Relaxed surfaces of PbTiO4 (I41md)

Miller indices refer to the conventional cell with roughly a = 6.8 Å, c = 6.5 Å. A slab's termination, or an adsorbate's site, needn't be the most stable one. Unless it was free, the lattice is the bulk crystal's, which may come from another functional.

A (100) slab (24 O, 6 Pb and 6 Ti atoms), relaxed in r2SCAN:
36
Lattice="6.4102 0 0 0 6.7447 0 0 0 24.1139" pbc="T T F"
O 1.777 0 7.44
O 4.66 0 7.403
O 6.254 2.163 8.403
O 6.254 4.581 8.403
Ti 3.251 0 8.468
Pb 0.022 0 8.624
O 3.344 2.097 8.597
Pb 1.61 3.372 8.62
O 3.344 4.648 8.597
Ti 4.792 3.372 8.908
O 4.721 0 9.984
O 1.629 0 10.102
O 1.407 3.372 10.725
O 4.939 3.372 10.711
Ti 1.473 0 12.057
Pb 4.766 0 12.057
O 3.035 1.329 12.057
O 0.097 1.392 12.057
Ti 0.085 3.372 12.057
Pb 3.154 3.372 12.057
O 0.097 5.353 12.057
O 3.035 5.416 12.057
O 1.407 3.372 13.389
O 4.939 3.372 13.402
O 1.629 0 14.012
O 4.721 0 14.13
Ti 4.792 3.372 15.206
Pb 0.022 0 15.49
O 3.344 2.097 15.517
Pb 1.61 3.372 15.494
O 3.344 4.648 15.517
Ti 3.251 0 15.646
O 6.254 2.163 15.711
O 6.254 4.581 15.711
O 1.777 0 16.674
O 4.66 0 16.711

A (100) slab with H added as an adsorbate (1 H, 24 O, 6 Pb and 6 Ti atoms, net moment 0.2 μB), relaxed in r2SCAN with the first 24 atoms held:
37
Lattice="6.4102 0 0 0 6.7447 0 0 0 24.1139" pbc="T T F"
O 1.777 0 6.19
O 4.66 0 6.153
Ti 3.251 0 7.218
O 6.254 2.163 7.153
O 6.254 4.581 7.153
O 3.344 2.097 7.347
O 3.344 4.648 7.347
Pb 0.022 0 7.374
Pb 1.61 3.372 7.37
Ti 4.792 3.372 7.658
O 4.721 0 8.734
O 1.629 0 8.852
O 1.407 3.372 9.475
O 4.939 3.372 9.461
Ti 1.473 0 10.807
Pb 4.766 0 10.807
O 3.035 1.329 10.807
O 0.097 1.392 10.807
Ti 0.085 3.372 10.807
Pb 3.154 3.372 10.807
O 0.097 5.353 10.807
O 3.035 5.416 10.807
O 1.407 3.372 12.139
O 4.939 3.372 12.152
O 1.66 6.729 12.825
O 4.67 6.727 12.896
Ti 4.747 3.353 13.955
Ti 3.058 0.02 14.241
O 3.389 2.005 14.241
Pb 6.329 6.738 14.23
O 3.404 4.706 14.292
Pb 1.574 3.379 14.351
O 6.129 2.107 14.453
O 6.104 4.618 14.516
O 1.705 6.725 15.404
O 4.572 0.016 15.622
H 4.58 5.927 16.106

A (100) slab (24 O, 6 Pb and 6 Ti atoms), relaxed in HSE06+D4 with the first 24 atoms held:
36
Lattice="6.4102 0 0 0 6.7447 0 0 0 24.1139" pbc="T T F"
O 1.777 0 6.19
O 4.66 0 6.153
Ti 3.251 0 7.218
O 6.254 2.163 7.153
O 6.254 4.581 7.153
O 3.344 2.097 7.347
O 3.344 4.648 7.347
Pb 0.022 0 7.374
Pb 1.61 3.372 7.37
Ti 4.792 3.372 7.658
O 4.721 0 8.734
O 1.629 0 8.852
O 1.407 3.372 9.475
O 4.939 3.372 9.461
Ti 1.473 0 10.807
Pb 4.766 0 10.807
O 3.035 1.329 10.807
O 0.097 1.392 10.807
Ti 0.085 3.372 10.807
Pb 3.154 3.372 10.807
O 0.097 5.353 10.807
O 3.035 5.416 10.807
O 1.407 3.372 12.139
O 4.939 3.372 12.152
O 1.614 0 12.737
O 4.732 0 12.856
Ti 4.798 3.372 13.939
Pb 0.022 0 14.206
O 3.338 2.11 14.236
Pb 1.614 3.372 14.209
O 3.338 4.634 14.236
Ti 3.255 0 14.356
O 6.272 2.167 14.415
O 6.272 4.577 14.415
O 1.778 0 15.362
O 4.661 0 15.399

A (100) slab with H added as an adsorbate (1 H, 24 O, 6 Pb and 6 Ti atoms), relaxed in HSE06+D4 with the first 24 atoms held:
37
Lattice="6.4102 0 0 0 6.7447 0 0 0 24.1139" pbc="T T F"
O 1.777 0 6.19
O 4.66 0 6.153
Ti 3.251 0 7.218
O 6.254 2.163 7.153
O 6.254 4.581 7.153
O 3.344 2.097 7.347
O 3.344 4.648 7.347
Pb 0.022 0 7.374
Pb 1.61 3.372 7.37
Ti 4.792 3.372 7.658
O 4.721 0 8.734
O 1.629 0 8.852
O 1.407 3.372 9.475
O 4.939 3.372 9.461
Ti 1.473 0 10.807
Pb 4.766 0 10.807
O 3.035 1.329 10.807
O 0.097 1.392 10.807
Ti 0.085 3.372 10.807
Pb 3.154 3.372 10.807
O 0.097 5.353 10.807
O 3.035 5.416 10.807
O 1.407 3.372 12.139
O 4.939 3.372 12.152
O 1.652 6.73 12.793
O 4.683 6.727 12.869
Ti 4.748 3.351 13.939
Ti 3.06 0.023 14.199
O 3.385 2.005 14.204
Pb 6.332 6.738 14.189
Pb 1.571 3.378 14.321
O 3.399 4.699 14.258
O 6.132 2.102 14.406
O 6.109 4.62 14.464
O 1.706 6.727 15.337
O 4.577 0.011 15.56
H 4.575 5.927 16.048

A (100) slab with NH3 added as an adsorbate (3 H, 1 N, 24 O, 6 Pb and 6 Ti atoms), relaxed in r2SCAN with the first 12 atoms held:
40
Lattice="6.41 0 0 0 6.7448 0 0 0 24.114" pbc="T T F"
O 4.658 0.017 6.156
O 1.773 6.707 6.193
O 6.229 4.584 7.145
O 6.267 2.166 7.159
Ti 3.248 6.732 7.22
O 3.307 2.1 7.338
Pb 1.605 3.429 7.37
O 3.371 4.65 7.351
Pb 0.019 6.742 7.375
Ti 4.788 3.308 7.656
O 4.714 0.04 8.734
O 1.621 6.704 8.852
O 4.941 3.318 9.457
O 1.414 3.369 9.482
Pb 4.765 0.033 10.806
Ti 1.492 0.063 10.782
O 3.011 1.339 10.811
O 0.122 1.353 10.824
Pb 3.177 3.398 10.823
Ti 0.057 3.466 10.815
O 0.058 5.341 10.799
O 3.057 5.442 10.798
O 1.414 3.389 12.102
O 4.947 3.343 12.178
O 1.642 6.653 12.776
O 4.705 0.057 12.882
Ti 4.751 3.271 14.072
Pb 0.017 0.036 14.196
O 3.218 2.12 14.156
Pb 1.585 3.541 14.167
O 3.368 4.699 14.284
Ti 3.222 0.022 14.374
O 6.321 2.199 14.383
O 6.217 4.645 14.498
O 1.769 6.731 15.434
O 4.644 0.145 15.461
N 4.649 3.05 16.329
H 4.61 2.038 16.468
H 5.494 3.411 16.753
H 3.865 3.49 16.794

A (100) slab with NH3 added as an adsorbate (3 H, 1 N, 24 O, 6 Pb and 6 Ti atoms), relaxed in r2SCAN with the first 12 atoms held:
40
Lattice="6.41 0 0 0 6.7448 0 0 0 24.114" pbc="T T F"
O 4.658 0.017 6.156
O 1.773 6.707 6.193
O 6.229 4.584 7.145
O 6.267 2.166 7.159
Ti 3.248 6.732 7.22
O 3.307 2.1 7.338
Pb 1.605 3.429 7.37
O 3.371 4.65 7.351
Pb 0.019 6.742 7.375
Ti 4.788 3.308 7.656
O 4.714 0.04 8.734
O 1.621 6.704 8.852
O 4.931 3.313 9.449
O 1.402 3.324 9.486
Ti 1.506 0.005 10.77
O 3.025 1.295 10.843
Pb 3.145 3.359 10.815
O 0.103 5.324 10.812
O 3.041 5.413 10.781
Pb 4.779 6.73 10.782
O 0.125 1.322 10.863
Ti 0.113 3.405 10.887
O 4.936 3.348 12.082
O 1.414 3.353 12.208
O 1.687 6.639 12.842
O 4.71 6.614 12.844
Ti 4.782 3.297 13.913
O 3.417 2 14.127
Pb 0.04 6.674 14.172
O 6.203 2.071 14.294
O 3.378 4.617 14.266
Ti 3.364 6.669 14.274
Pb 1.623 3.302 14.43
O 6.229 4.552 14.456
O 4.672 6.719 15.43
O 1.794 0.035 15.541
H 1.776 0.835 16.124
N 1.732 2.717 16.52
H 2.559 3.178 16.896
H 0.934 3.167 16.967

A (100) slab with NH3 added as an adsorbate (3 H, 1 N, 24 O, 6 Pb and 6 Ti atoms), relaxed in r2SCAN with the first 12 atoms held:
40
Lattice="6.41 0 0 0 6.7448 0 0 0 24.114" pbc="T T F"
O 4.658 0.017 6.156
O 1.773 6.707 6.193
O 6.229 4.584 7.145
O 6.267 2.166 7.159
Ti 3.248 6.732 7.22
O 3.307 2.1 7.338
Pb 1.605 3.429 7.37
O 3.371 4.65 7.351
Pb 0.019 6.742 7.375
Ti 4.788 3.308 7.656
O 4.714 0.04 8.734
O 1.621 6.704 8.852
O 4.905 3.346 9.443
O 1.434 3.387 9.481
Ti 1.517 0.015 10.701
Pb 4.81 0.028 10.813
O 0.147 1.345 10.834
O 3.046 1.307 10.829
Pb 3.153 3.386 10.828
Ti 0.172 3.396 10.943
O 0.113 5.387 10.873
O 3.075 5.461 10.898
O 4.953 3.269 12.106
O 1.418 3.353 12.18
O 1.673 0.048 12.86
O 4.699 0.08 12.957
Ti 4.845 3.42 13.916
Ti 3.068 6.524 14.045
O 3.357 4.645 14.053
Pb 6.384 0.106 14.303
O 6.096 4.696 14.366
O 3.433 2.03 14.538
O 6.156 2.185 14.62
Pb 1.573 3.649 15.212
O 1.758 6.439 15.438
H 3.737 1.796 15.457
O 4.508 6.524 15.676
N 4.164 0.722 16.7
H 3.288 0.352 17.07
H 4.873 0.615 17.423

A (100) slab with NH3 added as an adsorbate (3 H, 1 N, 24 O, 6 Pb and 6 Ti atoms), relaxed in r2SCAN with the first 12 atoms held:
40
Lattice="6.41 0 0 0 6.7448 0 0 0 24.114" pbc="T T F"
O 4.658 0.017 6.156
O 1.773 6.707 6.193
O 6.229 4.584 7.145
O 6.267 2.166 7.159
Ti 3.248 6.732 7.22
O 3.307 2.1 7.338
Pb 1.605 3.429 7.37
O 3.371 4.65 7.351
Pb 0.019 6.742 7.375
Ti 4.788 3.308 7.656
O 4.714 0.04 8.734
O 1.621 6.704 8.852
O 1.398 3.331 9.477
O 4.935 3.318 9.457
Ti 1.489 0.031 10.794
O 0.108 1.335 10.838
O 3.02 1.309 10.833
Ti 0.085 3.426 10.828
Pb 3.143 3.365 10.802
O 0.085 5.319 10.793
O 3.04 5.406 10.774
Pb 4.766 6.732 10.804
O 4.93 3.369 12.113
O 1.404 3.356 12.16
O 1.645 6.65 12.778
O 4.707 6.648 12.875
Ti 4.781 3.312 13.922
O 3.376 2.052 14.175
Pb 0.025 6.696 14.198
Pb 1.61 3.358 14.305
O 3.351 4.623 14.324
O 6.211 2.114 14.362
Ti 3.273 6.699 14.381
O 6.238 4.553 14.512
O 4.659 0.003 15.473
O 1.78 0.072 15.454
H 1.76 1.647 16.395
N 1.708 2.673 16.547
H 2.524 3.013 17.039
H 0.865 2.92 17.05
